Relaxed structures from a DFT study of Al(CH3CH(CH2)CH3)3 adsorbed on Al/Ni-terminated NiAl(110) precovered with 7.3 CO per nm²

They can include metastable forms and reference structures, such as a clean host or a free molecule. Learned potentials proposed many of the starting structures, and made any amorphous part.

A slab (Al56C12Ni56O12), relaxed in rev-vdW-DF2 with the first 56 atoms held:
136
Lattice="14.112 0 0 -4.704 11.6418 0 0 0 22.5" pbc="T T F"
Ni 0 0 6
Ni 7.056 0 6
Al 4.704 0.832 6
Al 11.76 0.832 6
Ni 2.352 1.663 6
Ni 9.408 1.663 6
Al 0 2.495 6
Al 7.056 2.495 6
Ni 4.704 3.326 6
Ni 11.76 3.326 6
Al 2.352 4.158 6
Al 9.408 4.158 6
Ni 0 4.989 6
Ni 7.056 4.989 6
Al -2.352 5.821 6
Al 4.704 5.821 6
Ni 2.352 6.652 6
Ni 9.408 6.652 6
Al 0 7.484 6
Al 7.056 7.484 6
Ni -2.352 8.316 6
Ni 4.704 8.316 6
Al 2.352 9.147 6
Al 9.408 9.147 6
Ni 0 9.979 6
Ni 7.056 9.979 6
Al -2.352 10.81 6
Al 4.704 10.81 6
Ni 3.528 0 8.037
Ni 10.584 0 8.037
Al 1.176 0.832 8.037
Al 8.232 0.832 8.037
Ni 5.88 1.663 8.037
Ni 12.936 1.663 8.037
Al 3.528 2.495 8.037
Al 10.584 2.495 8.037
Ni 1.176 3.326 8.037
Ni 8.232 3.326 8.037
Al -1.176 4.158 8.037
Al 5.88 4.158 8.037
Ni 3.528 4.989 8.037
Ni 10.584 4.989 8.037
Al 1.176 5.821 8.037
Al 8.232 5.821 8.037
Ni -1.176 6.652 8.037
Ni 5.88 6.652 8.037
Al 3.528 7.484 8.037
Al 10.584 7.484 8.037
Ni 1.176 8.316 8.037
Ni 8.232 8.316 8.037
Al -1.176 9.147 8.037
Al 5.88 9.147 8.037
Ni -3.528 9.979 8.037
Ni 3.528 9.979 8.037
Al 1.176 10.81 8.037
Al 8.232 10.81 8.037
Al 11.748 0.818 10.046
Al 0.023 2.501 10.047
Ni 11.76 3.326 9.997
Al 9.386 4.151 10.048
Al -2.339 5.834 10.047
Ni 9.395 6.661 10.005
Ni -4.691 11.633 10.004
Ni 7.061 0.001 10.091
Al 4.712 0.833 10.089
Ni 2.358 1.643 10.094
Ni 9.418 1.67 10.098
Al 7.063 2.501 10.089
Ni 4.705 3.326 10.072
Al 2.346 4.15 10.089
Ni -0.01 4.982 10.098
Ni 7.05 5.008 10.093
Al 4.697 5.819 10.089
Ni 2.348 6.65 10.091
Al -0.001 7.477 10.09
Al 7.051 7.494 10.092
Ni -2.356 8.316 10.096
Ni 4.697 8.316 10.065
Al 2.352 9.146 10.094
Al 9.409 9.147 10.096
Ni 0.008 9.978 10.065
Ni 7.061 9.978 10.096
Al -2.346 10.799 10.092
Al 4.706 10.816 10.089
Ni 12.946 1.656 11.931
Ni 10.576 4.994 11.932
Al 1.136 0.785 12.081
Al 8.261 0.854 12.09
Al 3.525 2.498 12.078
Al 10.649 2.537 12.098
Al -1.238 4.113 12.098
Al 5.887 4.153 12.08
Al 1.149 5.795 12.091
Al 8.273 5.863 12.083
Al 10.533 7.438 12.08
Al 3.536 7.485 12.084
Al -1.149 9.13 12.08
Al 5.856 9.163 12.079
Al 1.169 10.807 12.085
Al 8.286 10.853 12.08
Ni 3.51 0.017 12.216
Ni 10.649 0.052 12.22
Ni 5.921 1.678 12.229
Ni 1.106 3.269 12.225
Ni 8.306 3.378 12.225
Ni 3.49 4.972 12.229
Ni -1.238 6.597 12.22
Ni 5.899 6.635 12.216
Ni 1.169 8.28 12.239
Ni 8.186 8.39 12.239
Ni -3.479 9.9 12.24
Ni 3.538 10.011 12.238
C 10.83 0.143 13.977
C 3.461 0.164 13.979
C 6.022 1.691 13.997
C 0.932 3.108 13.977
C 8.487 3.529 13.978
C 3.388 4.955 13.996
C -1.419 6.506 13.977
C 5.936 6.502 13.98
C 1.158 8.215 14.007
C 8.048 8.575 13.994
C -3.337 9.714 13.995
C 3.552 10.072 14.007
O 10.968 0.215 15.121
O 3.422 0.26 15.129
O 6.108 1.712 15.148
O 0.801 2.984 15.118
O 8.624 3.646 15.119
O 3.303 4.932 15.148
O -1.555 6.433 15.122
O 5.966 6.418 15.132
O 7.963 8.694 15.14
O -3.249 9.596 15.14
O 1.136 8.165 15.16
O 3.575 10.121 15.16

A slab (Al56C12Ni56O12), relaxed in rev-vdW-DF2 with the first 56 atoms held:
136
Lattice="14.112 0 0 -4.704 11.6418 0 0 0 22.5" pbc="T T F"
Ni 0 0 6
Ni 7.056 0 6
Al 4.704 0.832 6
Al 11.76 0.832 6
Ni 2.352 1.663 6
Ni 9.408 1.663 6
Al 0 2.495 6
Al 7.056 2.495 6
Ni 4.704 3.326 6
Ni 11.76 3.326 6
Al 2.352 4.158 6
Al 9.408 4.158 6
Ni 0 4.989 6
Ni 7.056 4.989 6
Al -2.352 5.821 6
Al 4.704 5.821 6
Ni 2.352 6.652 6
Ni 9.408 6.652 6
Al 0 7.484 6
Al 7.056 7.484 6
Ni -2.352 8.316 6
Ni 4.704 8.316 6
Al 2.352 9.147 6
Al 9.408 9.147 6
Ni 0 9.979 6
Ni 7.056 9.979 6
Al -2.352 10.81 6
Al 4.704 10.81 6
Ni 3.528 0 8.037
Ni 10.584 0 8.037
Al 1.176 0.832 8.037
Al 8.232 0.832 8.037
Ni 5.88 1.663 8.037
Ni 12.936 1.663 8.037
Al 3.528 2.495 8.037
Al 10.584 2.495 8.037
Ni 1.176 3.326 8.037
Ni 8.232 3.326 8.037
Al -1.176 4.158 8.037
Al 5.88 4.158 8.037
Ni 3.528 4.989 8.037
Ni 10.584 4.989 8.037
Al 1.176 5.821 8.037
Al 8.232 5.821 8.037
Ni -1.176 6.652 8.037
Ni 5.88 6.652 8.037
Al 3.528 7.484 8.037
Al 10.584 7.484 8.037
Ni 1.176 8.316 8.037
Ni 8.232 8.316 8.037
Al -1.176 9.147 8.037
Al 5.88 9.147 8.037
Ni -3.528 9.979 8.037
Ni 3.528 9.979 8.037
Al 1.176 10.81 8.037
Al 8.232 10.81 8.037
Ni 4.723 3.319 10.024
Ni 11.776 3.324 10.014
Al 2.336 4.143 10.049
Al 9.393 4.144 10.048
Al -2.336 5.836 10.049
Al 4.72 5.835 10.048
Ni 2.336 6.655 10.016
Ni 9.39 6.659 10.025
Al 4.725 0.835 10.092
Al 11.78 0.836 10.092
Ni 2.381 1.656 10.088
Ni 9.434 1.656 10.097
Al 0.014 2.491 10.099
Al 7.071 2.492 10.098
Ni -0.001 4.989 10.105
Ni 7.056 4.989 10.097
Al -0.014 7.486 10.098
Al 7.041 7.486 10.099
Ni -2.38 8.323 10.088
Ni 4.679 8.323 10.096
Al 2.333 9.142 10.092
Al 9.388 9.143 10.092
Ni -0.009 9.984 10.081
Ni 7.044 9.985 10.066
Al -2.352 10.81 10.081
Al 4.704 10.81 10.082
Ni -4.695 11.636 10.081
Ni 2.363 11.635 10.067
Ni 3.527 4.989 11.926
Ni 10.587 4.988 11.926
Al 1.208 0.835 12.077
Al 8.248 0.83 12.08
Al 3.579 2.532 12.086
Al 10.648 2.531 12.082
Al -1.197 4.128 12.094
Al 5.862 4.141 12.092
Al 1.199 5.846 12.093
Al 8.252 5.833 12.093
Al 3.468 7.445 12.081
Al 10.534 7.445 12.086
Al -1.205 9.141 12.079
Al 5.866 9.146 12.08
Al 1.185 10.815 12.079
Al 8.225 10.801 12.078
Ni 3.544 0.023 12.202
Ni 10.586 0.034 12.204
Ni 1.231 3.373 12.229
Ni 8.296 3.361 12.227
Ni -1.229 6.602 12.229
Ni 5.819 6.614 12.227
Ni 3.527 9.942 12.204
Ni -3.542 9.953 12.201
Ni 13.017 1.64 12.268
Ni 5.945 1.666 12.268
Ni 1.1 8.332 12.267
Ni 8.169 8.309 12.269
C 3.552 0.043 13.971
C 10.554 0.117 13.972
C 13.166 1.569 14.031
C 6.054 1.668 14.035
C 1.422 3.533 13.98
C 8.529 3.49 13.975
C -1.424 6.441 13.979
C 5.589 6.478 13.975
C 8.059 8.308 14.035
C 0.961 8.386 14.031
C -3.553 9.937 13.971
C 3.561 9.862 13.972
O 3.562 0.061 15.126
O 10.537 0.175 15.126
O 1.561 3.645 15.121
O 8.696 3.584 15.115
O -1.566 6.328 15.12
O 5.424 6.381 15.115
O 3.579 9.804 15.126
O -3.565 9.921 15.126
O 13.283 1.539 15.179
O 6.147 1.686 15.186
O 7.965 8.291 15.186
O 0.852 8.403 15.18

A slab (Al56C12Ni56O12), relaxed in rev-vdW-DF2 with the first 56 atoms held:
136
Lattice="14.112 0 0 -4.704 11.6418 0 0 0 22.5" pbc="T T F"
Ni 0 0 6
Ni 7.056 0 6
Al 4.704 0.832 6
Al 11.76 0.832 6
Ni 2.352 1.663 6
Ni 9.408 1.663 6
Al 0 2.495 6
Al 7.056 2.495 6
Ni 4.704 3.326 6
Ni 11.76 3.326 6
Al 2.352 4.158 6
Al 9.408 4.158 6
Ni 0 4.989 6
Ni 7.056 4.989 6
Al -2.352 5.821 6
Al 4.704 5.821 6
Ni 2.352 6.652 6
Ni 9.408 6.652 6
Al 0 7.484 6
Al 7.056 7.484 6
Ni -2.352 8.316 6
Ni 4.704 8.316 6
Al 2.352 9.147 6
Al 9.408 9.147 6
Ni 0 9.979 6
Ni 7.056 9.979 6
Al -2.352 10.81 6
Al 4.704 10.81 6
Ni 3.528 0 8.037
Ni 10.584 0 8.037
Al 1.176 0.832 8.037
Al 8.232 0.832 8.037
Ni 5.88 1.663 8.037
Ni 12.936 1.663 8.037
Al 3.528 2.495 8.037
Al 10.584 2.495 8.037
Ni 1.176 3.326 8.037
Ni 8.232 3.326 8.037
Al -1.176 4.158 8.037
Al 5.88 4.158 8.037
Ni 3.528 4.989 8.037
Ni 10.584 4.989 8.037
Al 1.176 5.821 8.037
Al 8.232 5.821 8.037
Ni -1.176 6.652 8.037
Ni 5.88 6.652 8.037
Al 3.528 7.484 8.037
Al 10.584 7.484 8.037
Ni 1.176 8.316 8.037
Ni 8.232 8.316 8.037
Al -1.176 9.147 8.037
Al 5.88 9.147 8.037
Ni -3.528 9.979 8.037
Ni 3.528 9.979 8.037
Al 1.176 10.81 8.037
Al 8.232 10.81 8.037
Ni 4.721 3.314 10.016
Ni 0.013 4.993 10.027
Al 4.72 5.828 10.049
Al 11.745 5.814 10.049
Ni 2.34 6.648 10.025
Ni -2.368 8.326 10.011
Ni 14.104 0.003 10.078
Al 4.719 0.827 10.087
Al 11.763 0.839 10.087
Ni 2.379 1.659 10.086
Ni 9.421 1.66 10.077
Al 0.018 2.5 10.091
Al 7.07 2.49 10.096
Ni 11.783 3.327 10.099
Al 2.341 4.14 10.054
Al 9.419 4.162 10.089
Ni 7.059 4.974 10.09
Ni 9.406 6.668 10.094
Al 0.012 7.502 10.053
Al 7.046 7.48 10.09
Ni 4.683 8.316 10.102
Al 2.334 9.142 10.091
Al 9.394 9.153 10.096
Ni -0.026 9.983 10.09
Ni 7.042 9.982 10.072
Al -2.368 10.815 10.087
Al 4.699 10.803 10.087
Ni 2.359 11.64 10.072
Ni 3.522 4.983 11.933
Ni -1.17 6.659 11.933
Al 8.251 0.819 12.076
Al 1.183 0.859 12.076
Al 3.594 2.514 12.085
Al 10.594 2.516 12.086
Al 5.846 4.128 12.088
Al -1.107 4.204 12.089
Al 1.176 5.823 12.097
Al 8.231 5.819 12.081
Al 3.457 7.437 12.088
Al 10.619 7.52 12.087
Al -1.248 9.127 12.084
Al 5.875 9.129 12.088
Al 1.175 10.787 12.076
Al 8.204 10.821 12.075
Ni 10.58 0.003 12.22
Ni 5.927 1.618 12.247
Ni 12.963 1.721 12.218
Ni 8.252 3.357 12.23
Ni 10.659 5.039 12.222
Ni 5.804 6.607 12.224
Ni 8.216 8.279 12.231
Ni 3.505 9.917 12.22
Ni -3.584 10.034 12.248
Ni -1.174 11.639 12.192
Ni 1.28 3.34 12.257
Ni 1.068 8.308 12.256
C 10.571 0.018 13.988
C 6.048 1.534 14.01
C 13.012 1.765 13.987
C 1.522 3.402 14.007
C 8.308 3.465 13.996
C 10.862 5.171 13.974
C 5.598 6.487 13.976
C 8.183 8.149 13.997
C 0.823 8.257 14.006
C 3.469 9.852 13.989
C -3.732 10.155 14.007
C -1.162 11.611 13.962
O 10.564 0.027 15.143
O 13.066 1.805 15.14
O 1.695 3.463 15.147
O 8.361 3.546 15.147
O 11.014 5.273 15.115
O 5.447 6.392 15.117
O 8.147 8.054 15.147
O 0.649 8.202 15.146
O 3.425 9.798 15.142
O -1.153 11.591 15.116
O 6.128 1.481 15.16
O -3.832 10.233 15.155

A slab (Al56C12Ni56O12), relaxed in rev-vdW-DF2 with the first 56 atoms held:
136
Lattice="14.112 0 0 -4.704 11.6418 0 0 0 22.5" pbc="T T F"
Ni 0 0 6
Ni 7.056 0 6
Al 4.704 0.832 6
Al 11.76 0.832 6
Ni 2.352 1.663 6
Ni 9.408 1.663 6
Al 0 2.495 6
Al 7.056 2.495 6
Ni 4.704 3.326 6
Ni 11.76 3.326 6
Al 2.352 4.158 6
Al 9.408 4.158 6
Ni 0 4.989 6
Ni 7.056 4.989 6
Al -2.352 5.821 6
Al 4.704 5.821 6
Ni 2.352 6.652 6
Ni 9.408 6.652 6
Al 0 7.484 6
Al 7.056 7.484 6
Ni -2.352 8.316 6
Ni 4.704 8.316 6
Al 2.352 9.147 6
Al 9.408 9.147 6
Ni 0 9.979 6
Ni 7.056 9.979 6
Al -2.352 10.81 6
Al 4.704 10.81 6
Ni 3.528 0 8.037
Ni 10.584 0 8.037
Al 1.176 0.832 8.037
Al 8.232 0.832 8.037
Ni 5.88 1.663 8.037
Ni 12.936 1.663 8.037
Al 3.528 2.495 8.037
Al 10.584 2.495 8.037
Ni 1.176 3.326 8.037
Ni 8.232 3.326 8.037
Al -1.176 4.158 8.037
Al 5.88 4.158 8.037
Ni 3.528 4.989 8.037
Ni 10.584 4.989 8.037
Al 1.176 5.821 8.037
Al 8.232 5.821 8.037
Ni -1.176 6.652 8.037
Ni 5.88 6.652 8.037
Al 3.528 7.484 8.037
Al 10.584 7.484 8.037
Ni 1.176 8.316 8.037
Ni 8.232 8.316 8.037
Al -1.176 9.147 8.037
Al 5.88 9.147 8.037
Ni -3.528 9.979 8.037
Ni 3.528 9.979 8.037
Al 1.176 10.81 8.037
Al 8.232 10.81 8.037
Ni 4.722 3.313 10.021
Ni 0.014 4.993 10.03
Al 4.719 5.83 10.049
Al 11.744 5.815 10.049
Ni 2.34 6.649 10.022
Ni -2.368 8.326 10.008
Ni 7.062 -0.001 10.069
Ni 14.103 0.005 10.081
Al 4.717 0.827 10.087
Al 11.761 0.841 10.086
Ni 2.377 1.66 10.082
Ni 9.418 1.661 10.08
Al 0.017 2.502 10.09
Al 7.069 2.492 10.095
Ni 11.781 3.328 10.098
Al 2.34 4.141 10.053
Al 9.418 4.163 10.089
Ni 7.058 4.976 10.088
Ni 9.405 6.67 10.096
Al 0.012 7.504 10.054
Al 7.045 7.482 10.091
Ni 4.682 8.317 10.104
Al 2.333 9.144 10.092
Al 9.393 9.155 10.097
Ni -0.027 9.984 10.094
Ni 7.041 9.983 10.069
Al -2.369 10.816 10.087
Al 4.698 10.804 10.088
Ni 3.519 4.987 11.933
Ni -1.173 6.663 11.933
Al 8.243 0.822 12.077
Al 1.184 0.867 12.076
Al 3.586 2.517 12.085
Al 10.593 2.52 12.085
Al 5.844 4.136 12.087
Al -1.113 4.208 12.089
Al 1.173 5.832 12.097
Al 8.227 5.819 12.081
Al 3.452 7.441 12.088
Al 10.618 7.526 12.087
Al -1.255 9.129 12.083
Al 5.875 9.133 12.088
Al 1.176 10.795 12.076
Al 8.197 10.823 12.075
Ni 10.573 0.009 12.22
Ni 5.918 1.63 12.245
Ni 12.962 1.724 12.216
Ni 8.251 3.358 12.23
Ni 10.655 5.046 12.222
Ni 5.799 6.615 12.224
Ni 8.218 8.279 12.232
Ni 3.505 9.919 12.222
Ni -3.592 10.044 12.25
Ni -1.174 11.638 12.192
Ni 1.273 3.35 12.256
Ni 1.063 8.318 12.257
C 10.557 0.037 13.988
C 6.013 1.578 14.01
C 13.013 1.763 13.985
C 1.505 3.428 14.007
C 8.317 3.456 13.996
C 10.854 5.187 13.973
C 5.591 6.511 13.977
C 8.205 8.13 13.996
C 0.81 8.282 14.006
C 3.477 9.843 13.99
C -3.759 10.193 14.005
C -1.145 11.575 13.961
O 10.545 0.054 15.143
O 13.067 1.801 15.138
O 1.672 3.498 15.148
O 8.377 3.532 15.147
O 11.003 5.295 15.114
O 5.437 6.427 15.119
O 8.184 8.022 15.146
O 0.632 8.236 15.146
O 3.438 9.782 15.143
O -1.127 11.531 15.115
O 6.077 1.545 15.162
O -3.872 10.288 15.151

A slab (Al57C24H27Ni56O12), relaxed in rev-vdW-DF2 with the first 56 atoms held:
176
Lattice="14.112 0 0 -4.704 11.6418 0 0 0 27.5" pbc="T T F"
Ni 0 0 6
Ni 7.056 0 6
Al 4.704 0.832 6
Al 11.76 0.832 6
Ni 2.352 1.663 6
Ni 9.408 1.663 6
Al 0 2.495 6
Al 7.056 2.495 6
Ni 4.704 3.326 6
Ni 11.76 3.326 6
Al 2.352 4.158 6
Al 9.408 4.158 6
Ni 0 4.989 6
Ni 7.056 4.989 6
Al -2.352 5.821 6
Al 4.704 5.821 6
Ni 2.352 6.652 6
Ni 9.408 6.652 6
Al 0 7.484 6
Al 7.056 7.484 6
Ni -2.352 8.316 6
Ni 4.704 8.316 6
Al 2.352 9.147 6
Al 9.408 9.147 6
Ni 0 9.979 6
Ni 7.056 9.979 6
Al -2.352 10.81 6
Al 4.704 10.81 6
Ni 3.528 0 8.037
Ni 10.584 0 8.037
Al 1.176 0.832 8.037
Al 8.232 0.832 8.037
Ni 5.88 1.663 8.037
Ni 12.936 1.663 8.037
Al 3.528 2.495 8.037
Al 10.584 2.495 8.037
Ni 1.176 3.326 8.037
Ni 8.232 3.326 8.037
Al -1.176 4.158 8.037
Al 5.88 4.158 8.037
Ni 3.528 4.989 8.037
Ni 10.584 4.989 8.037
Al 1.176 5.821 8.037
Al 8.232 5.821 8.037
Ni -1.176 6.652 8.037
Ni 5.88 6.652 8.037
Al 3.528 7.484 8.037
Al 10.584 7.484 8.037
Ni 1.176 8.316 8.037
Ni 8.232 8.316 8.037
Al -1.176 9.147 8.037
Al 5.88 9.147 8.037
Ni -3.528 9.979 8.037
Ni 3.528 9.979 8.037
Al 1.176 10.81 8.037
Al 8.232 10.81 8.037
Al 11.747 0.821 10.046
Al 0.022 2.502 10.049
Ni 11.763 3.329 9.999
Al 9.388 4.151 10.048
Al -2.339 5.834 10.049
Ni 9.395 6.662 10.006
Ni -4.698 11.64 9.992
Al 4.709 0.831 10.088
Ni 2.352 1.638 10.096
Ni 9.418 1.67 10.105
Al 7.063 2.498 10.088
Ni 4.709 3.327 10.072
Al 2.348 4.148 10.086
Ni -0.011 4.98 10.096
Ni 7.055 5.009 10.097
Al 4.703 5.818 10.088
Ni 2.35 6.648 10.094
Al 0.001 7.475 10.09
Al 7.052 7.493 10.089
Ni -2.35 8.315 10.108
Ni 4.698 8.317 10.054
Al 2.351 9.145 10.095
Al 9.414 9.15 10.096
Ni 0.005 9.979 10.061
Ni 7.064 9.981 10.097
Al -2.35 10.795 10.094
Al 4.703 10.817 10.088
Ni 2.348 11.637 10.097
Ni 12.947 1.656 11.934
Ni 10.58 4.99 11.935
Al 1.126 0.774 12.082
Al 8.251 0.847 12.091
Al 3.524 2.5 12.069
Al 10.654 2.537 12.097
Al -1.232 4.109 12.106
Al 5.895 4.15 12.079
Al 1.155 5.779 12.084
Al 8.281 5.86 12.095
Al 10.533 7.427 12.087
Al 3.554 7.479 12.077
Al -1.129 9.126 12.094
Al 5.85 9.163 12.068
Al 1.16 10.798 12.102
Al 8.291 10.86 12.08
Ni 3.498 0.017 12.207
Ni 10.644 0.054 12.211
Ni 5.911 1.672 12.225
Ni 1.112 3.259 12.225
Ni 8.312 3.366 12.22
Ni 3.502 4.972 12.225
Ni -1.231 6.594 12.221
Ni 5.915 6.63 12.224
Ni 1.189 8.258 12.237
Ni 8.185 8.4 12.213
Ni 3.53 10.006 12.24
Ni -3.465 9.879 12.262
C 7.968 8.712 13.94
C 10.76 0.168 13.973
C 3.348 0.251 13.954
C 5.96 1.729 13.994
C 0.996 3.106 13.984
C 8.499 3.454 13.977
C 3.422 4.971 13.995
C -1.39 6.506 13.981
C 5.984 6.507 13.989
C 1.275 8.07 13.994
C -3.279 9.601 13.986
C 3.559 10.041 14.01
O 10.836 0.254 15.121
O 3.227 0.413 15.092
O 6.005 1.787 15.147
O 0.912 2.992 15.13
O 8.639 3.519 15.121
O 3.356 4.961 15.147
O -1.506 6.433 15.128
O 6.038 6.432 15.14
O 1.331 7.928 15.139
O 7.818 8.921 15.067
O -3.153 9.412 15.131
O 3.595 10.065 15.163
H 9.306 11.472 15.979
H 8.722 7.07 16.436
H -0.633 9.5 16.362
H 12.926 2.053 16.573
H 8.129 10.686 17.029
C 9.148 11.114 17.018
H 0.558 11.6 17.032
H 1.615 10.171 17.206
H 11.057 7.262 17.328
H 9.892 5.073 17.372
Al -3.595 9.718 17.433
C -0.523 9.739 17.441
C 8.916 7.027 17.524
C 12.823 1.722 17.617
C 0.699 10.656 17.58
H -1.796 11.495 17.611
H 11.814 1.295 17.735
H 8.135 4.981 17.66
C 10.216 7.791 17.818
H 0.653 7.938 17.832
H 0.767 1.166 17.886
C 9.05 5.546 17.901
H 7.551 8.691 17.941
C -1.806 10.438 17.934
C -0.222 0.679 17.974
H 6.789 7.086 18.034
H -1.095 7.711 18.064
C 7.714 7.646 18.242
C -0.268 8.425 18.184
H 12.893 2.612 18.264
H 0.863 10.911 18.64
H 10.438 7.693 18.903
H 9.236 5.443 18.983
H -1.771 10.48 19.042
H 7.876 7.632 19.333
H -0.152 8.621 19.263
C 13.717 0.226 19.428
H 8.054 11.339 19.555
H -4.294 11.181 19.742
H -0.385 1.077 20.125

A slab (Al57C24H27Ni56O12), relaxed in rev-vdW-DF2 with the first 56 atoms held:
176
Lattice="14.112 0 0 -4.704 11.6418 0 0 0 27.5" pbc="T T F"
Ni 0 0 6
Ni 7.056 0 6
Al 4.704 0.832 6
Al 11.76 0.832 6
Ni 2.352 1.663 6
Ni 9.408 1.663 6
Al 0 2.495 6
Al 7.056 2.495 6
Ni 4.704 3.326 6
Ni 11.76 3.326 6
Al 2.352 4.158 6
Al 9.408 4.158 6
Ni 0 4.989 6
Ni 7.056 4.989 6
Al -2.352 5.821 6
Al 4.704 5.821 6
Ni 2.352 6.652 6
Ni 9.408 6.652 6
Al 0 7.484 6
Al 7.056 7.484 6
Ni -2.352 8.316 6
Ni 4.704 8.316 6
Al 2.352 9.147 6
Al 9.408 9.147 6
Ni 0 9.979 6
Ni 7.056 9.979 6
Al -2.352 10.81 6
Al 4.704 10.81 6
Ni 3.528 0 8.037
Ni 10.584 0 8.037
Al 1.176 0.832 8.037
Al 8.232 0.832 8.037
Ni 5.88 1.663 8.037
Ni 12.936 1.663 8.037
Al 3.528 2.495 8.037
Al 10.584 2.495 8.037
Ni 1.176 3.326 8.037
Ni 8.232 3.326 8.037
Al -1.176 4.158 8.037
Al 5.88 4.158 8.037
Ni 3.528 4.989 8.037
Ni 10.584 4.989 8.037
Al 1.176 5.821 8.037
Al 8.232 5.821 8.037
Ni -1.176 6.652 8.037
Ni 5.88 6.652 8.037
Al 3.528 7.484 8.037
Al 10.584 7.484 8.037
Ni 1.176 8.316 8.037
Ni 8.232 8.316 8.037
Al -1.176 9.147 8.037
Al 5.88 9.147 8.037
Ni -3.528 9.979 8.037
Ni 3.528 9.979 8.037
Al 1.176 10.81 8.037
Al 8.232 10.81 8.037
Ni 7.055 0.033 10.036
Ni 4.732 8.302 10.045
Ni 7.062 9.946 10.047
Al 4.708 10.816 10.02
Al 4.699 0.836 10.089
Al 11.761 0.834 10.061
Ni 2.34 1.666 10.066
Ni 9.381 1.686 10.058
Al -0.015 2.487 10.091
Al 7.043 2.497 10.094
Ni 4.678 3.318 10.066
Ni 11.743 3.33 10.081
Al 2.335 4.157 10.089
Al 9.404 4.159 10.077
Ni -0.009 4.985 10.091
Ni 7.047 4.987 10.062
Al -2.339 5.823 10.083
Al 4.7 5.819 10.08
Ni 2.363 6.648 10.088
Ni 9.428 6.654 10.059
Al 0.014 7.488 10.089
Al 7.064 7.48 10.089
Ni -2.342 8.321 10.056
Al 2.35 9.143 10.057
Al 9.411 9.144 10.081
Ni 0.006 9.991 10.089
Al -2.347 10.813 10.082
Ni 9.41 11.631 10.092
Al 5.851 4.159 12.048
Al 8.239 5.817 12.034
Al 10.608 7.492 12.05
Ni 3.575 10.01 11.951
Ni 5.841 11.612 11.969
Al 1.177 0.821 12.09
Al 3.494 2.495 12.083
Al 10.549 2.464 12.109
Al -1.205 4.138 12.095
Al 1.181 5.833 12.079
Al 3.57 7.531 12.087
Al -1.155 9.134 12.067
Al 1.246 10.842 12.074
Al 8.184 10.777 12.083
Al 8.253 0.799 12.167
Ni 12.871 1.597 12.23
Ni 5.86 1.697 12.231
Ni 1.121 3.302 12.239
Ni 8.21 3.332 12.205
Ni 3.507 5.016 12.209
Ni 10.577 4.996 12.191
Ni 5.901 6.63 12.207
Ni -1.13 6.657 12.237
Ni 8.23 8.291 12.221
Ni 1.25 8.375 12.231
Al 5.857 9.176 12.156
Ni -3.536 9.981 12.192
Ni -1.14 11.618 12.212
C 10.462 5.313 13.929
C 12.754 1.391 13.957
C 5.756 1.837 13.994
C 1.015 3.281 14.007
C 8.132 3.515 13.963
C 3.4 5.045 13.976
C 6.004 6.376 13.957
C -1.009 6.624 14.004
C 8.263 8.225 13.99
C 1.365 8.545 13.987
C -3.479 9.891 13.957
C -1.028 11.454 13.972
H 4.229 9.266 14.839
H 5.81 11.144 14.837
O 12.681 1.25 15.116
O 5.681 1.934 15.142
O 8.067 3.65 15.108
O 3.33 5.067 15.128
O 10.374 5.557 15.055
O 6.077 6.194 15.096
O 8.283 8.177 15.143
O 1.449 8.672 15.132
O -3.43 9.809 15.108
O -0.942 11.343 15.118
H 3.378 11.616 15.083
O 0.921 3.247 15.158
O -0.912 6.612 15.155
H 5.729 8.764 15.683
C 4.865 9.443 15.727
C 5.309 10.906 15.805
C 8.785 0.167 15.914
H 9.051 1.233 15.903
H 10.251 3.017 16.322
H 0.785 0.294 16.564
H 4.274 9.167 16.617
H 11.843 3.708 16.663
H 7.106 10.348 16.864
C 6.319 11.123 16.945
H 3.535 11.613 16.852
C 11.083 2.998 17.049
Al 11.973 1.222 17.165
H 2.328 1.912 17.647
H 9.208 5.034 17.639
C 0.763 0.383 17.67
H 2.947 0.248 17.809
H -0.052 2.385 17.888
H 9.007 10.18 17.916
H 5.813 10.905 17.909
H 10.852 5.632 17.954
H -3.344 9.939 17.953
C 2.131 0.928 18.1
C -0.376 1.34 18.069
C -4.154 10.623 18.247
H 8.6 2.58 18.264
C 10.065 4.96 18.328
C 10.564 3.512 18.408
C 9.457 2.606 18.958
H 9.8 1.566 19.095
H 11.405 3.493 19.129
H 2.165 1.051 19.195
H 13.594 1.279 19.167
H 9.74 5.327 19.314
H -4.173 10.668 19.349
H 9.09 2.965 19.931
